Relaxed structures from a DFT study of gaseous SnMe3I; name: iodotrimethyltin

They can include metastable forms and fragments. An ion may have rearranged or come apart. Learned potentials proposed many of the starting structures.

The neutral form of SnMe3I (3 C, 9 H, 1 I and 1 Sn atoms, singlet), relaxed in ωB97X-D3(BJ):
14
pbc="F F F"
Sn -0.116 -0.041 0.357
C 1.734 -1.075 0.218
H 1.59 -2.135 0.472
H 2.459 -0.641 0.921
H 2.14 -1.004 -0.802
C 0.088 2.049 0.041
H 0.821 2.466 0.747
H -0.877 2.549 0.202
H 0.428 2.251 -0.986
C -1.632 -0.906 -0.852
H -2.585 -0.385 -0.688
H -1.761 -1.966 -0.591
H -1.364 -0.831 -1.917
I -0.926 -0.332 2.879

The cation of SnMe3I (3 C, 9 H, 1 I and 1 Sn atoms, charge +1, doublet), relaxed in ωB97X-D3(BJ):
14
pbc="F F F"
Sn -0.045 0.006 0.069
C 1.747 -1.097 0.257
H 1.539 -2.139 0.535
H 2.419 -0.633 0.992
H 2.245 -1.09 -0.726
C 0.093 2.107 0.042
H 0.811 2.452 0.797
H -0.89 2.562 0.224
H 0.445 2.42 -0.953
C -1.677 -0.928 -0.879
H -2.609 -0.385 -0.671
H -1.767 -1.97 -0.545
H -1.501 -0.917 -1.966
I -0.81 -0.387 2.825

The anion of SnMe3I (3 C, 9 H, 1 I and 1 Sn atoms, charge -1, doublet), relaxed in ωB97X-D3(BJ):
14
pbc="F F F"
Sn -0.104 -0.245 0.784
C 1.842 -1 0.006
H 1.877 -2.102 0.029
H 2.684 -0.609 0.6
H 1.953 -0.661 -1.04
C 0.108 1.857 0.284
H 0.807 2.36 0.97
H -0.872 2.351 0.365
H 0.488 1.962 -0.748
C -1.415 -0.954 -0.795
H -2.394 -0.459 -0.706
H -1.569 -2.043 -0.723
H -0.974 -0.724 -1.781
I -2.431 0.266 2.755
